Relaxed structures from a DFT study of Ti on Si's site in Si3N4 (P63/m)

They can include metastable forms, forms that only their symmetry keeps from distorting, and reference structures, such as a clean host or a free molecule. Many lattices were held, and may come from another functional. Learned potentials proposed many of the starting structures, and made any amorphous part.

A supercell with the defect (96 N, 71 Si and 1 Ti atoms, charge -2), relaxed in HSE06:
168
Lattice="0 -13.173 0 11.4082 -6.5865 0 -3.8027 6.5865 11.6245" pbc="T T T"
Si 5.374 -14.669 0.607
Si 10.024 -14.354 0.737
N 5.178 -12.946 0.69
N 1.387 -11.2 0.725
N 8.977 -11.209 0.726
Si -0.203 -10.497 0.736
Si 7.391 -10.496 0.726
N 0.024 -8.786 0.733
N 4.833 -8.769 0.717
N 7.602 -8.776 0.732
Si 1.605 -8.108 0.724
Si 9.193 -8.107 0.748
Si 6.223 -7.733 0.731
N 1.403 -6.387 0.712
N 9.03 -6.385 0.739
N 5.172 -4.634 0.727
Si 3.595 -3.916 0.722
N 1.009 -2.178 0.73
N 3.785 -2.201 0.667
Si 2.416 -1.159 0.723
N 8.67 -15.392 0.752
N 6.291 -15.177 1.864
N 10.423 -17.607 2.189
N 2.38 -13.388 2.175
N 10.053 -13.372 2.174
Si 5.199 -12.059 2.202
Si 2.227 -11.664 2.178
Si 9.818 -11.66 2.178
N 3.815 -10.991 2.166
N 6.589 -10.994 2.168
Si 4.037 -9.286 2.173
N 10.014 -8.579 2.19
N 2.468 -8.542 2.165
N 6.178 -6.79 2.187
Si 1.369 -5.443 2.165
Si 9.006 -5.438 2.194
Si 6.036 -5.048 2.183
N 2.787 -4.465 2.158
N -0.001 -4.389 2.177
N 7.633 -4.43 2.183
Si 0.198 -2.672 2.183
Si 7.749 -15.858 2.303
N 8.763 -15.345 3.636
Ti 5.589 -15.002 3.634
Si 10.111 -14.318 3.633
N 5.274 -12.956 3.636
N 1.4 -11.205 3.633
N 8.977 -11.215 3.633
Si -0.187 -10.497 3.635
Si 7.384 -10.514 3.636
N 0.072 -8.787 3.629
N 4.837 -8.784 3.631
N 7.601 -8.79 3.64
Si 1.643 -8.106 3.622
Si 9.193 -8.121 3.645
Si 6.224 -7.744 3.635
N 1.409 -6.384 3.625
N 9.046 -6.401 3.64
N 5.196 -4.554 3.635
Si 3.551 -3.943 3.63
N 3.67 -2.285 3.629
N 0.956 -2.139 3.634
Si 2.416 -1.176 3.632
Si 7.751 -2.687 4.969
Si 5.199 -12.059 5.07
Si 2.226 -11.662 5.087
N 3.814 -10.991 5.101
N 6.589 -10.994 5.103
Si 4.037 -9.285 5.09
N 2.47 -8.541 5.076
N -1.358 -6.785 5.092
N 6.179 -6.793 5.084
Si 1.369 -5.441 5.084
Si 9.007 -5.44 5.086
Si -1.59 -5.073 5.087
Si 6.037 -5.051 5.087
N 2.788 -4.463 5.102
N -0.002 -4.387 5.081
N 7.634 -4.432 5.094
Si 0.197 -2.67 5.084
N -1.396 -1.992 5.102
N 2.381 -0.213 5.088
N -0.986 2.152 5.081
N 6.294 -2.001 5.404
N 8.67 -15.398 6.521
N 1.386 -11.199 6.54
N 8.977 -11.206 6.54
Si -0.205 -10.496 6.533
Si 7.39 -10.498 6.546
N 0.022 -8.785 6.521
N 4.835 -8.772 6.547
Si 1.604 -8.105 6.511
Si 9.193 -8.111 6.55
Si -1.387 -7.768 6.529
Si 6.223 -7.737 6.541
N 1.399 -6.384 6.534
N 9.033 -6.389 6.544
N 5.174 -4.637 6.544
Si 3.598 -3.915 6.537
N 1.007 -2.171 6.536
Si 2.419 -1.155 6.54
N 5.179 -12.945 6.583
N 7.603 -8.779 6.553
N 3.786 -2.199 6.594
Si 5.376 -1.494 6.661
Si 5.173 -12.003 8.015
N 3.796 -10.962 8.019
N 6.587 -10.993 8.006
Si 4.02 -9.253 8.005
N 2.441 -8.54 7.955
N -1.412 -6.797 7.985
N 6.201 -6.794 7.998
Si 1.378 -5.427 7.978
Si -1.593 -5.075 7.988
Si 6.018 -5.065 7.993
N -0.004 -4.388 7.979
N 2.784 -4.412 7.993
N 7.604 -4.387 7.994
Si 0.21 -2.674 7.988
Si 7.82 -2.66 7.955
N -1.376 -1.974 7.999
N 2.385 -0.2 7.996
Si -2.423 1.163 7.984
Si 2.211 1.527 7.996
N -1.007 2.164 7.987
N 6.234 -1.953 8.093
N -0.001 -8.778 9.411
Si 1.59 -8.094 9.388
Si -1.388 -7.745 9.435
N 1.394 -6.368 9.424
N -2.427 -4.617 9.441
N 5.174 -4.625 9.449
Si 3.594 -3.907 9.443
N 1.022 -2.171 9.438
Si -2.211 -1.516 9.446
Si 2.425 -1.148 9.448
N -2.395 0.207 9.437
N 1.373 1.971 9.448
Si -0.211 2.678 9.439
N -2.782 4.401 9.444
Si 7.396 -10.498 9.455
N 4.828 -8.763 9.456
N 7.611 -8.782 9.454
Si 6.224 -7.744 9.454
N 3.803 -2.189 9.471
Si 5.395 -1.505 9.504
N 5.197 0.221 9.476
N 2.43 -8.538 10.799
Si 5.178 -12.002 10.923
N 3.8 -10.965 10.914
N 6.599 -11.005 10.908
Si 4.016 -9.239 10.942
N -1.422 -6.792 10.89
N 6.204 -6.798 10.905
Si 1.373 -5.418 10.883
Si -1.591 -5.067 10.895
Si 6.013 -5.077 10.9
N -0.007 -4.378 10.872
N 2.782 -4.404 10.891
N 7.603 -4.394 10.898
Si 0.216 -2.67 10.891
Si 7.817 -2.678 10.895
N -1.364 -1.958 10.893
N 6.232 -1.973 10.936
N 2.392 -0.2 10.9
Si -2.424 1.153 10.89
Si 2.214 1.531 10.903
N -1.019 2.169 10.889
